Relaxed point defects in Zr7O11N2 (P1)

Each is one defect in a periodic cell, named by the atoms that it adds and removes. Nearby atoms may have rearranged, and its site needn't be the most stable one. Unless it was free, the lattice is the bulk crystal's, which may come from another functional.

One O vacancy (N8O43Zr28, charge +2), loosely relaxed in r2SCAN:
79
Lattice="5.6534 -1.7177 -7.5084 5.6559 -7.7041 0.0214 -10.5046 -7.7316 -0.0682" pbc="T T T"
Zr 3.21 -9.444 -7.53
Zr 11.253 -9.398 -7.437
Zr 0.555 -11.663 -7.218
O -0.479 -8.201 -7.138
O 7.651 -8.183 -7.107
O 6.83 -5.617 -7.123
Zr 2.913 -4.022 -7.085
O 4.427 -13.381 -6.931
O -3.464 -10.787 -6.705
O -3.265 -8.145 -6.676
O 4.839 -8.068 -6.713
O 4.727 -10.751 -6.573
O 1.904 -13.252 -6.383
O 4.374 -5.51 -6.34
Zr -1.82 -14.352 -6.247
Zr 0.559 -6.669 -6.159
O -0.233 -15.831 -6.138
O 2.246 -10.735 -6.078
O 2.206 -8.178 -6.115
Zr 6.416 -9.344 -5.975
O 4.545 -2.987 -5.975
Zr -1.761 -9.442 -5.763
O -0.189 -10.754 -5.501
Zr 3.526 -12.232 -5.417
Zr 5.962 -4.501 -5.403
O 1.923 -3.191 -5.299
O -0.316 -13.536 -4.96
Zr 3.785 -7.206 -4.985
Zr -4.347 -7.122 -5.009
O 2.179 -5.898 -4.955
O -2.841 -13.263 -4.72
O -0.332 -5.367 -4.572
Zr 1.474 -9.603 -4.459
O -0.133 -8.185 -4.519
O 7.93 -8.224 -4.523
Zr 3.85 -1.885 -4.364
O 5.362 -8.661 -4.256
O -2.4 -10.72 -4.213
O -2.721 -8.262 -4.209
O 5.205 -5.946 -3.908
O -2.911 -5.779 -3.922
O -5.013 -11.048 -3.733
O 3.219 -10.949 -3.708
Zr -1.225 -12.334 -3.547
N -5.313 -8.386 -3.458
Zr 1.438 -4.706 -3.465
N 2.793 -8.314 -3.397
Zr -1.246 -6.973 -3.135
Zr 6.846 -7.042 -3.138
O 0.699 -10.605 -2.785
Zr -3.609 -9.604 -2.793
O 3.007 -3.021 -2.791
Zr 4.475 -9.542 -2.561
O 0.481 -13.245 -2.379
O 2.967 -5.584 -2.342
N -2.086 -13.895 -2.216
Zr -5.867 -12.179 -2.156
Zr -3.509 -4.417 -2.216
N 0.411 -6.156 -2.124
O 0.458 -3.409 -2.135
O -1.736 -11.267 -1.809
O -1.485 -8.562 -1.753
O 0.828 -0.856 -1.75
Zr -5.871 -7.28 -1.583
Zr 2.186 -7.337 -1.605
O -4.676 -13.724 -1.364
O -4.201 -11.123 -1.351
O -2.243 -5.973 -1.392
O -1.898 -3.369 -1.256
N -4.157 -8.465 -0.991
N 3.885 -8.478 -0.876
Zr 2.147 -2.495 -0.878
Zr -0.247 -10.254 -0.803
Zr -0.468 -4.825 -0.691
Zr -2.832 -12.606 -0.632
O -6.877 -8.825 -0.542
O 1.247 -8.776 -0.387
N -6.671 -11.459 -0.278
N -4.27 -3.771 -0.197

One N vacancy (N7O44Zr28, charge +3), loosely relaxed in r2SCAN:
79
Lattice="5.6534 -1.7177 -7.5084 5.6559 -7.7041 0.0214 -10.5046 -7.7316 -0.0682" pbc="T T T"
Zr 3.236 -9.408 -7.481
Zr 11.274 -9.424 -7.484
Zr 0.58 -11.74 -7.253
Zr 2.957 -4.024 -7.223
O -0.488 -8.269 -7.083
O 4.433 -13.343 -6.955
O 7.462 -8.134 -7.045
O 6.866 -5.521 -6.855
O -3.228 -10.653 -6.794
O 4.756 -10.721 -6.663
O -3.323 -8.082 -6.615
O 4.816 -8.07 -6.539
O 1.974 -13.214 -6.369
O 4.247 -5.553 -6.435
Zr -1.848 -14.379 -6.183
Zr 0.554 -6.672 -6.195
O -0.303 -15.882 -6.114
O 2.226 -10.77 -6.119
O 4.78 -3.044 -6.047
Zr -1.797 -9.297 -5.719
O 2.24 -8.172 -5.746
O 2.231 -2.847 -5.736
O -0.256 -10.72 -5.589
Zr 6.216 -9.347 -5.554
Zr 3.621 -12.171 -5.391
Zr -4.107 -11.921 -5.276
O -0.269 -13.442 -5.052
O 2.084 -5.641 -5.106
Zr -4.396 -7.082 -4.961
Zr 3.793 -6.803 -4.945
O -2.698 -13.34 -4.561
Zr 1.261 -9.761 -4.584
O -0.399 -5.624 -4.593
Zr 3.835 -1.958 -4.492
O -0.175 -8.273 -4.436
O 7.79 -8.289 -4.414
O -2.597 -10.798 -4.308
O 5.729 -10.801 -4.175
O -2.734 -8.225 -4.135
O 5.066 -8.274 -3.995
O 5.363 -5.681 -3.982
O -2.863 -5.651 -3.885
O -5.113 -10.902 -3.677
O 2.998 -10.612 -3.667
N -5.355 -8.341 -3.484
Zr 1.265 -4.715 -3.479
Zr -1.135 -12.41 -3.422
Zr -1.263 -6.956 -3.07
Zr 6.825 -6.969 -3.082
O 0.481 -10.834 -2.928
O 2.901 -3.25 -2.919
O 3.098 -6.017 -2.773
Zr -3.682 -9.551 -2.736
Zr 4.838 -9.774 -2.529
O 0.539 -13.352 -2.441
Zr 4.545 -4.514 -2.203
Zr -3.526 -4.364 -2.227
N -2.056 -13.892 -2.094
N 0.439 -6.133 -2.097
O -1.853 -11.214 -1.844
O 0.584 -3.505 -1.77
O 0.909 -0.94 -1.763
O -1.506 -8.551 -1.711
Zr -5.882 -7.35 -1.606
O -4.695 -13.768 -1.398
O -4.3 -11.17 -1.373
O -1.815 -3.484 -1.365
Zr 2.175 -7.2 -1.301
O -2.232 -6.008 -1.303
N -4.131 -8.463 -0.969
N 3.926 -8.477 -1.006
Zr -0.296 -10.229 -0.879
O 1.316 -8.94 -0.94
O -6.705 -9.044 -0.771
Zr 2.203 -2.569 -0.815
Zr -2.882 -12.564 -0.607
Zr -0.428 -4.875 -0.505
N -6.748 -11.686 -0.354
N -4.294 -3.804 -0.272

One N vacancy (N7O44Zr28, charge -3), loosely relaxed in r2SCAN:
79
Lattice="5.6534 -1.7177 -7.5084 5.6559 -7.7041 0.0214 -10.5046 -7.7316 -0.0682" pbc="T T T"
Zr 0.61 -11.735 -7.288
Zr 2.973 -3.941 -7.216
O -0.415 -8.25 -7.112
O 7.644 -8.217 -7.094
O 4.438 -13.421 -6.96
O 6.871 -5.659 -6.91
O -3.396 -10.807 -6.717
O -3.261 -8.183 -6.711
O 4.854 -8.125 -6.678
O 4.724 -10.768 -6.587
O 1.913 -13.286 -6.356
O 4.349 -5.499 -6.35
Zr -1.853 -14.417 -6.206
O 2.215 -8.101 -6.159
Zr 0.558 -6.683 -6.181
O -0.222 -15.893 -6.128
O 2.155 -10.632 -6.098
O 4.677 -3 -6.073
Zr -1.766 -9.547 -5.78
Zr 6.331 -9.452 -5.748
Zr 3.481 -12.201 -5.495
O 2.241 -3.087 -5.481
O -0.211 -10.851 -5.436
Zr 5.99 -4.472 -5.343
Zr -4.332 -7.178 -4.966
Zr 3.729 -7.127 -5.026
O -0.337 -13.621 -4.924
O 2.096 -5.848 -4.895
O -2.842 -13.312 -4.629
O -0.45 -5.504 -4.612
O -0.116 -8.201 -4.512
O 7.925 -8.243 -4.476
Zr 1.409 -9.592 -4.445
Zr 3.904 -1.886 -4.417
O -2.67 -8.295 -4.264
O -2.462 -10.785 -4.245
O 5.335 -8.253 -4.22
O 5.759 -10.658 -4.111
O -2.969 -5.764 -3.926
O 5.164 -5.774 -3.871
O -5.059 -10.967 -3.759
O 3.082 -10.955 -3.749
Zr -1.225 -12.336 -3.572
Zr 1.22 -4.607 -3.492
N -5.303 -8.334 -3.433
N 2.789 -8.321 -3.437
Zr -1.338 -6.97 -3.167
Zr 6.813 -6.994 -3.089
O 0.679 -10.574 -2.766
Zr 4.458 -9.568 -2.765
O 3.027 -2.928 -2.78
Zr -3.507 -9.535 -2.521
O 0.45 -13.196 -2.371
O 2.909 -5.534 -2.325
N -2.071 -13.909 -2.17
Zr -5.918 -12.114 -2.232
N 0.363 -6.169 -2.164
Zr -3.541 -4.415 -2.192
O -1.716 -11.274 -1.857
O -1.441 -8.566 -1.817
O 0.666 -3.558 -1.761
O 0.883 -0.903 -1.771
Zr -5.814 -7.369 -1.608
Zr 2.179 -7.281 -1.592
O -4.71 -13.789 -1.4
O -4.18 -11.304 -1.387
O -2.196 -5.917 -1.375
O -1.814 -3.373 -1.356
N 3.91 -8.453 -0.964
Zr -0.306 -10.215 -0.805
Zr 2.209 -2.548 -0.796
Zr -2.797 -12.639 -0.64
Zr -0.436 -4.886 -0.629
O -6.838 -8.807 -0.453
O 1.242 -8.793 -0.459
N -6.673 -11.512 -0.25
N -4.252 -3.748 -0.203
Zr -2.514 -7.764 -0.102
Zr 5.64 -7.717 -0.001

One N vacancy (N7O44Zr28, charge +1), relaxed in r2SCAN:
79
Lattice="5.6534 -1.7177 -7.5084 5.6559 -7.7041 0.0214 -10.5046 -7.7316 -0.0682" pbc="T T T"
Zr 0.564 -11.682 -7.226
Zr 2.975 -3.968 -7.212
O -0.495 -8.235 -7.125
O 7.52 -8.14 -7.145
O 4.456 -13.384 -6.911
O 6.854 -5.59 -6.918
O -3.382 -10.766 -6.718
O 4.706 -10.782 -6.655
O -3.29 -8.139 -6.684
O 4.795 -8.143 -6.641
O 1.936 -13.223 -6.376
O 4.371 -5.522 -6.343
Zr -1.874 -14.393 -6.212
Zr 0.55 -6.699 -6.154
O -0.258 -15.864 -6.148
O 2.261 -10.721 -6.074
O 2.187 -8.147 -6.144
O 4.661 -2.994 -6.055
Zr -1.773 -9.477 -5.792
Zr 6.309 -9.41 -5.756
O -0.202 -10.786 -5.513
Zr 3.566 -12.219 -5.38
O 2.195 -3.151 -5.422
Zr 6.002 -4.461 -5.337
Zr -4.354 -7.117 -5.017
Zr 3.705 -7.118 -4.984
O -0.329 -13.551 -4.949
O 2.1 -5.841 -4.949
O -2.844 -13.306 -4.616
Zr 1.433 -9.63 -4.457
O 7.901 -8.256 -4.514
O -0.142 -8.228 -4.529
O -0.384 -5.531 -4.48
Zr 3.897 -1.856 -4.443
O -2.428 -10.766 -4.22
O 5.674 -10.627 -4.156
O -2.714 -8.287 -4.227
O 5.337 -8.221 -4.204
O -2.932 -5.804 -3.924
O 5.147 -5.749 -3.858
O -5.043 -10.955 -3.728
O 3.065 -10.963 -3.691
Zr 1.407 -4.367 -3.691
Zr -1.198 -12.339 -3.507
N -5.296 -8.343 -3.471
N 2.769 -8.34 -3.436
Zr -1.267 -7.015 -3.177
Zr 6.794 -6.989 -3.109
O 0.618 -10.681 -2.814
Zr -3.603 -9.598 -2.777
Zr 4.435 -9.539 -2.755
O 3.004 -2.96 -2.829
O 2.834 -5.552 -2.357
O 0.504 -13.27 -2.345
N -2.071 -13.902 -2.163
Zr -5.948 -12.179 -2.205
Zr -3.487 -4.445 -2.184
O -1.772 -11.262 -1.79
O -1.53 -8.6 -1.781
O 0.725 -3.797 -1.831
O 0.845 -0.941 -1.779
Zr -5.891 -7.307 -1.592
Zr 2.224 -7.303 -1.563
O -4.686 -13.744 -1.398
O -4.248 -11.152 -1.367
O -2.116 -5.978 -1.423
O -1.776 -3.38 -1.328
N -4.153 -8.481 -0.989
N 3.896 -8.438 -0.946
Zr -0.222 -10.266 -0.823
Zr 2.163 -2.555 -0.827
Zr -2.848 -12.601 -0.628
O -6.83 -8.869 -0.555
Zr -0.42 -4.84 -0.544
O 1.274 -8.832 -0.433
N -6.692 -11.512 -0.26
N -4.232 -3.793 -0.223
Zr -2.423 -7.742 -0.033
Zr 5.636 -7.712 0.015

One N vacancy (N7O44Zr28, charge -1), relaxed in r2SCAN:
79
Lattice="5.6534 -1.7177 -7.5084 5.6559 -7.7041 0.0214 -10.5046 -7.7316 -0.0682" pbc="T T T"
Zr 0.631 -11.703 -7.229
Zr 2.971 -3.945 -7.208
O -0.454 -8.279 -7.114
O 7.636 -8.232 -7.067
O 4.423 -13.444 -6.972
O 6.856 -5.689 -6.906
O -3.313 -10.8 -6.728
O -3.263 -8.155 -6.711
O 4.822 -8.139 -6.673
O 4.729 -10.753 -6.585
O 1.88 -13.272 -6.378
O 4.337 -5.508 -6.353
Zr -1.856 -14.425 -6.19
Zr 0.568 -6.679 -6.193
O -0.205 -15.906 -6.083
O 2.153 -10.631 -6.063
O 2.193 -8.112 -6.146
O 4.714 -3.004 -6.081
Zr -1.732 -9.449 -5.764
Zr 6.337 -9.452 -5.74
Zr 3.503 -12.192 -5.497
O -0.238 -10.858 -5.474
O 2.275 -3.055 -5.48
Zr 5.981 -4.505 -5.383
Zr -4.341 -7.171 -4.981
Zr 3.713 -7.132 -5.016
O -0.323 -13.623 -4.892
O 2.089 -5.841 -4.912
O -2.826 -13.263 -4.617
O -0.444 -5.512 -4.621
O -0.153 -8.219 -4.525
Zr 1.412 -9.589 -4.419
O 7.965 -8.227 -4.429
Zr 3.931 -1.903 -4.408
O -2.69 -8.273 -4.26
O -2.389 -10.71 -4.197
O 5.347 -8.252 -4.215
O 5.757 -10.672 -4.117
O -2.97 -5.762 -3.937
O 5.156 -5.784 -3.879
O -5.005 -10.993 -3.779
O 3.076 -10.947 -3.732
Zr -1.183 -12.308 -3.566
Zr 1.213 -4.614 -3.49
N 2.781 -8.326 -3.427
N -5.223 -8.374 -3.339
Zr -1.318 -6.936 -3.175
Zr 6.81 -6.992 -3.109
O 0.61 -10.624 -2.794
Zr 4.469 -9.571 -2.759
O 3.059 -2.963 -2.787
Zr -3.439 -9.636 -2.678
O 0.471 -13.204 -2.342
Zr -5.942 -12.161 -2.253
O 2.892 -5.552 -2.332
N -2.067 -13.89 -2.156
N 0.345 -6.172 -2.153
Zr -3.517 -4.403 -2.19
O -1.795 -11.264 -1.858
O -1.556 -8.566 -1.849
O 0.677 -3.556 -1.755
O 0.9 -0.875 -1.764
Zr -5.949 -7.256 -1.631
Zr 2.184 -7.298 -1.567
O -4.688 -13.732 -1.39
O -4.305 -11.148 -1.403
O -2.256 -5.971 -1.381
O -1.809 -3.392 -1.351
N 3.92 -8.451 -0.955
Zr -0.324 -10.232 -0.805
Zr 2.233 -2.58 -0.794
Zr -2.886 -12.573 -0.642
O -6.677 -8.91 -0.621
Zr -0.441 -4.891 -0.619
O 1.226 -8.812 -0.475
N -6.68 -11.555 -0.229
N -4.264 -3.746 -0.21
Zr -2.483 -7.782 -0.057
Zr 0.012 -0.023 -0.018

One N vacancy (N7O44Zr28, charge +2, atomic moments summing to 0.4 μB), relaxed in r2SCAN:
79
Lattice="5.6534 -1.7177 -7.5084 5.6559 -7.7041 0.0214 -10.5046 -7.7316 -0.0682" pbc="T T T"
Zr 3.225 -9.458 -7.514
Zr 0.548 -11.703 -7.202
O 7.379 -8.018 -7.233
Zr 3.004 -4.014 -7.186
O -0.521 -8.246 -7.12
O 4.472 -13.39 -6.927
O 6.815 -5.448 -6.866
O -3.31 -10.663 -6.767
O -3.319 -8.087 -6.679
O 4.679 -10.795 -6.646
O 4.776 -8.166 -6.614
O 1.963 -13.204 -6.383
O 4.235 -5.608 -6.398
Zr -1.886 -14.411 -6.253
O -0.301 -15.886 -6.161
O 2.232 -10.717 -6.06
O 2.187 -8.128 -6.135
Zr 0.555 -6.693 -6.138
O 4.743 -3.039 -6.034
Zr -1.737 -9.434 -5.877
Zr 6.31 -9.402 -5.762
O -0.255 -10.78 -5.491
Zr 3.572 -12.215 -5.379
O 2.227 -3.135 -5.426
Zr -4.195 -11.972 -5.237
O -0.289 -13.52 -5.006
Zr -4.359 -7.107 -5.025
Zr 3.706 -7.077 -4.966
O 2.066 -5.823 -4.946
O -2.764 -13.415 -4.612
O 7.863 -8.299 -4.568
O -0.127 -8.211 -4.535
Zr 3.892 -1.869 -4.475
Zr 1.427 -9.637 -4.441
O -0.396 -5.54 -4.438
O -2.626 -10.927 -4.29
O 5.687 -10.608 -4.158
O -2.685 -8.363 -4.228
O 5.313 -8.197 -4.186
O -2.953 -5.849 -3.929
O 5.245 -5.682 -3.897
O 3.08 -10.989 -3.691
O -5.116 -10.889 -3.651
Zr 1.445 -4.316 -3.72
Zr -1.183 -12.413 -3.485
N -5.299 -8.315 -3.483
N 2.752 -8.36 -3.414
Zr -1.334 -7.065 -3.212
Zr 6.776 -6.999 -3.129
O 0.651 -10.664 -2.79
Zr 4.433 -9.541 -2.755
O 2.961 -2.964 -2.839
Zr -3.643 -9.587 -2.738
O 2.863 -5.608 -2.431
O 0.509 -13.266 -2.348
N -2.066 -13.909 -2.156
Zr -3.456 -4.447 -2.163
Zr 4.543 -4.475 -2.139
O -1.769 -11.237 -1.837
O -1.515 -8.577 -1.76
O 0.759 -3.952 -1.819
O 0.799 -0.99 -1.788
Zr 2.265 -7.358 -1.555
Zr -5.89 -7.324 -1.614
O -4.692 -13.765 -1.417
O -2.034 -5.967 -1.437
O -4.25 -11.16 -1.35
O -1.737 -3.348 -1.33
N -4.157 -8.486 -0.983
N 3.882 -8.42 -0.916
Zr 2.141 -2.558 -0.851
Zr -0.212 -10.262 -0.828
Zr -2.841 -12.573 -0.63
O -6.81 -8.892 -0.579
O 1.258 -8.8 -0.391
Zr -0.415 -4.813 -0.405
N -6.718 -11.531 -0.282
N -4.218 -3.791 -0.229
Zr 5.641 -7.702 0.015

One N vacancy (N7O44Zr28, charge -2, atomic moments summing to 0.7 μB), relaxed in r2SCAN:
79
Lattice="5.6534 -1.7177 -7.5084 5.6559 -7.7041 0.0214 -10.5046 -7.7316 -0.0682" pbc="T T T"
Zr 0.613 -11.707 -7.243
Zr 2.971 -3.943 -7.211
O -0.439 -8.28 -7.111
O 7.637 -8.23 -7.075
O 4.425 -13.443 -6.967
O 6.853 -5.686 -6.9
O -3.331 -10.806 -6.721
O -3.263 -8.167 -6.71
O 4.833 -8.129 -6.674
O 4.722 -10.765 -6.591
O 1.882 -13.289 -6.369
O 4.335 -5.503 -6.347
Zr -1.857 -14.423 -6.19
O 2.192 -8.108 -6.155
Zr 0.561 -6.682 -6.187
O -0.21 -15.902 -6.094
O 2.152 -10.646 -6.065
O 4.707 -3.001 -6.084
Zr -1.749 -9.466 -5.751
Zr 6.323 -9.453 -5.749
Zr 3.492 -12.198 -5.501
O -0.243 -10.863 -5.469
O 2.266 -3.054 -5.488
Zr 5.978 -4.496 -5.367
Zr -4.345 -7.168 -4.972
Zr 3.715 -7.14 -5.03
O -0.332 -13.622 -4.895
O 2.088 -5.843 -4.909
O -2.828 -13.261 -4.619
O -0.45 -5.513 -4.613
O -0.142 -8.219 -4.524
Zr 1.412 -9.593 -4.431
O 7.951 -8.227 -4.443
Zr 3.928 -1.902 -4.406
O -2.683 -8.265 -4.263
O -2.397 -10.707 -4.192
O 5.34 -8.256 -4.22
O 5.765 -10.668 -4.115
O -2.979 -5.757 -3.931
O 5.163 -5.789 -3.875
O -5.032 -10.991 -3.775
O 3.088 -10.947 -3.733
Zr -1.191 -12.295 -3.571
Zr 1.213 -4.618 -3.487
N -5.262 -8.359 -3.369
N 2.78 -8.327 -3.432
Zr -1.327 -6.951 -3.161
Zr 6.823 -6.992 -3.103
O 0.626 -10.624 -2.802
Zr 4.469 -9.567 -2.763
O 3.047 -2.964 -2.79
Zr -3.42 -9.56 -2.584
O 0.468 -13.198 -2.342
Zr -5.935 -12.153 -2.255
O 2.899 -5.554 -2.338
N -2.067 -13.896 -2.155
N 0.353 -6.166 -2.155
Zr -3.517 -4.401 -2.193
O -1.774 -11.272 -1.848
O -1.43 -8.588 -1.85
O 0.673 -3.558 -1.755
O 0.891 -0.882 -1.768
Zr -5.893 -7.285 -1.625
Zr 2.182 -7.296 -1.574
O -4.693 -13.741 -1.388
O -4.281 -11.178 -1.393
O -2.234 -5.942 -1.381
O -1.807 -3.38 -1.349
N 3.918 -8.446 -0.959
Zr -0.319 -10.223 -0.805
Zr 2.227 -2.578 -0.793
Zr -2.874 -12.586 -0.645
O -6.732 -8.899 -0.61
Zr -0.441 -4.893 -0.619
O 1.238 -8.812 -0.476
N -6.687 -11.556 -0.238
N -4.256 -3.748 -0.207
Zr -2.535 -7.787 -0.111
Zr 0.008 -0.02 -0.018

One N vacancy (N7O44Zr28, charge -4, atomic moments summing to 0.7 μB), loosely relaxed in r2SCAN:
79
Lattice="5.6534 -1.7177 -7.5084 5.6559 -7.7041 0.0214 -10.5046 -7.7316 -0.0682" pbc="T T T"
Zr 0.638 -11.712 -7.293
Zr 2.974 -3.947 -7.207
O -0.534 -8.183 -7.071
O 7.624 -8.202 -7.101
O 4.442 -13.377 -6.961
O 6.875 -5.637 -6.91
O -3.398 -10.796 -6.734
O -3.305 -8.183 -6.711
O 4.852 -8.102 -6.661
O 4.718 -10.77 -6.591
O 1.936 -13.281 -6.352
O 4.354 -5.49 -6.344
Zr -1.857 -14.417 -6.215
Zr 0.539 -6.687 -6.161
O -0.245 -15.888 -6.147
O 2.189 -10.659 -6.081
O 2.185 -8.094 -6.128
O 4.682 -2.998 -6.063
Zr -1.769 -9.561 -5.824
Zr 6.302 -9.463 -5.767
Zr 3.49 -12.194 -5.474
O -0.184 -10.797 -5.462
O 2.235 -3.075 -5.493
Zr 6.005 -4.463 -5.329
Zr -4.33 -7.178 -4.98
Zr 3.728 -7.13 -5.035
O -0.333 -13.608 -4.94
O 2.105 -5.833 -4.888
O -2.851 -13.348 -4.634
O -0.452 -5.512 -4.6
Zr 1.414 -9.593 -4.453
O -0.086 -8.185 -4.479
O 7.921 -8.246 -4.475
Zr 3.898 -1.873 -4.419
O -2.457 -10.842 -4.282
O -2.657 -8.317 -4.294
O 5.331 -8.255 -4.216
O 5.755 -10.665 -4.112
O -2.976 -5.776 -3.923
O 5.164 -5.762 -3.874
O -5.045 -10.955 -3.753
O 3.09 -10.96 -3.729
Zr -1.244 -12.392 -3.544
N -5.31 -8.326 -3.472
Zr 1.212 -4.618 -3.483
N 2.8 -8.319 -3.431
Zr -1.363 -7.003 -3.145
Zr 6.803 -6.994 -3.086
O 0.705 -10.569 -2.757
Zr 4.454 -9.566 -2.76
O 3.03 -2.922 -2.782
Zr -3.506 -9.564 -2.577
O 0.452 -13.205 -2.364
O 2.915 -5.529 -2.312
N -2.086 -13.905 -2.173
Zr -5.906 -12.091 -2.211
N 0.362 -6.17 -2.158
Zr -3.544 -4.418 -2.177
O -1.694 -11.281 -1.858
O -1.412 -8.605 -1.83
O 0.678 -3.562 -1.759
O 0.873 -0.91 -1.774
Zr -5.705 -7.413 -1.58
Zr 2.178 -7.278 -1.6
O -4.728 -13.804 -1.407
O -4.141 -11.333 -1.385
O -2.192 -5.904 -1.361
O -1.8 -3.374 -1.348
N 3.9 -8.459 -0.957
Zr -0.298 -10.2 -0.805
Zr 2.217 -2.54 -0.803
Zr -2.76 -12.658 -0.628
Zr -0.429 -4.893 -0.621
O -6.838 -8.783 -0.453
O 1.245 -8.784 -0.452
N -6.672 -11.502 -0.249
Zr -2.641 -7.755 -0.19
N -4.244 -3.749 -0.194
Zr 5.626 -7.715 -0.005

One Zr vacancy (N8O44Zr27, charge -4), loosely relaxed in r2SCAN:
79
Lattice="5.6534 -1.7177 -7.5084 5.6559 -7.7041 0.0214 -10.5046 -7.7316 -0.0682" pbc="T T T"
Zr 3.246 -9.472 -7.489
Zr 0.668 -11.656 -7.202
Zr 2.975 -3.958 -7.236
O 4.494 -13.508 -7.104
O -0.389 -8.333 -7.077
O 7.575 -8.239 -7.096
O 6.854 -5.681 -6.901
O 4.913 -10.587 -6.829
O -3.371 -10.819 -6.704
O -3.215 -8.18 -6.741
O 4.812 -8.042 -6.561
O 1.692 -13.374 -6.505
O 4.364 -5.459 -6.338
O -0.234 -15.859 -6.155
Zr -1.866 -14.417 -6.179
Zr 0.501 -6.678 -6.185
O 2.257 -10.694 -6.12
O 2.213 -8.117 -6.118
O 4.694 -2.967 -6.073
Zr -1.696 -9.468 -5.8
Zr 6.258 -9.433 -5.66
O 2.227 -2.986 -5.581
O -0.196 -10.893 -5.476
Zr 5.982 -4.483 -5.377
Zr 1.373 -14.752 -5.014
Zr 3.689 -7.079 -4.958
O 2.116 -5.755 -4.97
O -0.365 -13.618 -4.829
O -2.85 -13.259 -4.616
O -0.398 -5.678 -4.579
Zr 1.475 -9.714 -4.499
O -0.178 -8.335 -4.511
O 7.945 -8.193 -4.439
Zr 3.91 -1.856 -4.436
O -2.723 -8.298 -4.309
O -2.377 -10.729 -4.23
O 5.73 -10.681 -4.102
O 5.328 -8.24 -4.132
O 5.156 -5.749 -3.861
O -5 -10.964 -3.786
O -3.096 -5.904 -3.732
O 2.95 -10.86 -3.557
Zr -1.16 -12.277 -3.487
N -5.289 -8.343 -3.459
N 2.748 -8.278 -3.461
Zr 1.092 -4.713 -3.52
Zr -1.339 -6.961 -3.213
Zr 6.833 -6.941 -3.065
O 0.485 -10.786 -2.868
Zr -3.533 -9.576 -2.774
Zr 4.374 -9.594 -2.785
O 3.123 -2.853 -2.753
O 2.883 -5.517 -2.405
O 0.426 -13.215 -2.167
Zr -5.953 -12.122 -2.228
Zr -3.485 -4.464 -2.196
N -2.076 -13.85 -2.137
N 0.328 -6.208 -2.108
O -1.601 -8.588 -1.853
O -1.904 -11.142 -1.83
O 0.728 -3.594 -1.771
O 0.996 -0.834 -1.719
Zr -5.874 -7.332 -1.621
Zr 2.201 -7.298 -1.588
O -4.724 -13.709 -1.389
O -4.301 -11.077 -1.41
O -2.222 -5.988 -1.302
O -1.747 -3.435 -1.326
N -4.127 -8.451 -1.017
N 3.969 -8.441 -0.988
Zr -0.271 -10.294 -0.814
O 1.376 -8.976 -0.803
Zr 2.209 -2.551 -0.794
Zr -2.859 -12.508 -0.585
Zr -0.401 -4.898 -0.595
O -6.793 -8.851 -0.493
N -6.705 -11.54 -0.232
N -4.215 -3.766 -0.186
Zr -10.489 -7.728 -0.078

One interstitial O atom (N8O45Zr28, charge -2), loosely relaxed in r2SCAN:
81
Lattice="5.6534 -1.7177 -7.5084 5.6559 -7.7041 0.0214 -10.5046 -7.7316 -0.0682" pbc="T T T"
Zr 3.107 -9.418 -7.521
O -0.716 -7.946 -7.332
Zr 0.617 -11.749 -7.17
O 7.583 -8.173 -7.09
Zr 2.99 -3.984 -7.139
O 6.876 -5.632 -7.029
O 4.439 -13.143 -6.854
O 4.731 -10.583 -6.806
O -3.456 -10.796 -6.699
O -3.291 -8.188 -6.666
O 4.783 -8.027 -6.659
O 1.821 -13.362 -6.523
Zr 0.513 -6.629 -6.279
O 4.421 -5.446 -6.33
O -0.239 -15.823 -6.162
Zr -1.846 -14.385 -6.223
O 2.127 -8.111 -6.171
O 4.627 -2.947 -6.059
O 2.319 -10.754 -5.985
Zr 6.389 -9.427 -5.874
Zr -1.77 -9.468 -5.813
O -0.167 -10.734 -5.565
Zr 5.992 -4.457 -5.384
O 2.211 -3.072 -5.307
Zr 3.861 -11.971 -5.229
Zr 1.382 -14.736 -5.003
O -0.31 -13.522 -4.959
Zr 3.763 -7.107 -5.006
O 2.155 -5.768 -5.036
O -0.232 -8.259 -4.817
O -2.842 -13.238 -4.702
O 7.983 -8.166 -4.487
O -0.318 -5.712 -4.549
O 5.454 -10.92 -4.353
Zr 3.88 -1.864 -4.426
Zr 1.386 -9.575 -4.348
O -2.36 -10.676 -4.181
O 5.435 -8.36 -4.224
O -2.714 -8.189 -4.201
O -2.927 -5.605 -4.056
O 5.17 -5.807 -3.876
O -5.025 -10.986 -3.787
Zr -1.152 -12.321 -3.516
O 3.034 -10.81 -3.547
N -5.298 -8.343 -3.469
N 2.908 -8.255 -3.501
Zr 1.247 -4.643 -3.533
Zr -1.008 -7.251 -3.094
Zr 6.809 -6.964 -3.131
O 0.559 -10.988 -3.025
Zr -3.648 -9.517 -2.759
Zr 4.517 -9.543 -2.706
O 3.124 -2.854 -2.716
O 0.549 -8.588 -2.479
O -5.088 -5.698 -2.372
O 2.914 -5.542 -2.362
N -2.077 -13.889 -2.247
Zr -5.892 -12.15 -2.194
Zr -3.466 -4.524 -2.231
N 0.391 -6.025 -2.115
O 0.622 -3.39 -1.928
O -1.832 -8.715 -1.778
O 0.888 -0.814 -1.755
O -1.6 -11.36 -1.746
Zr 2.105 -7.386 -1.662
Zr -5.968 -7.336 -1.644
O -4.684 -13.711 -1.377
O -4.15 -11.115 -1.437
O -2.225 -6.083 -1.438
O -1.802 -3.444 -1.282
Zr -0.163 -10.098 -0.99
N 3.894 -8.499 -0.962
N -4.284 -8.473 -0.904
Zr 2.192 -2.503 -0.833
Zr -0.401 -4.821 -0.631
Zr -2.674 -12.611 -0.546
O -6.936 -8.747 -0.417
N -6.653 -11.466 -0.257
N -4.278 -3.723 -0.317
O 1.369 -8.784 -0.174
Zr 5.601 -7.67 0.013
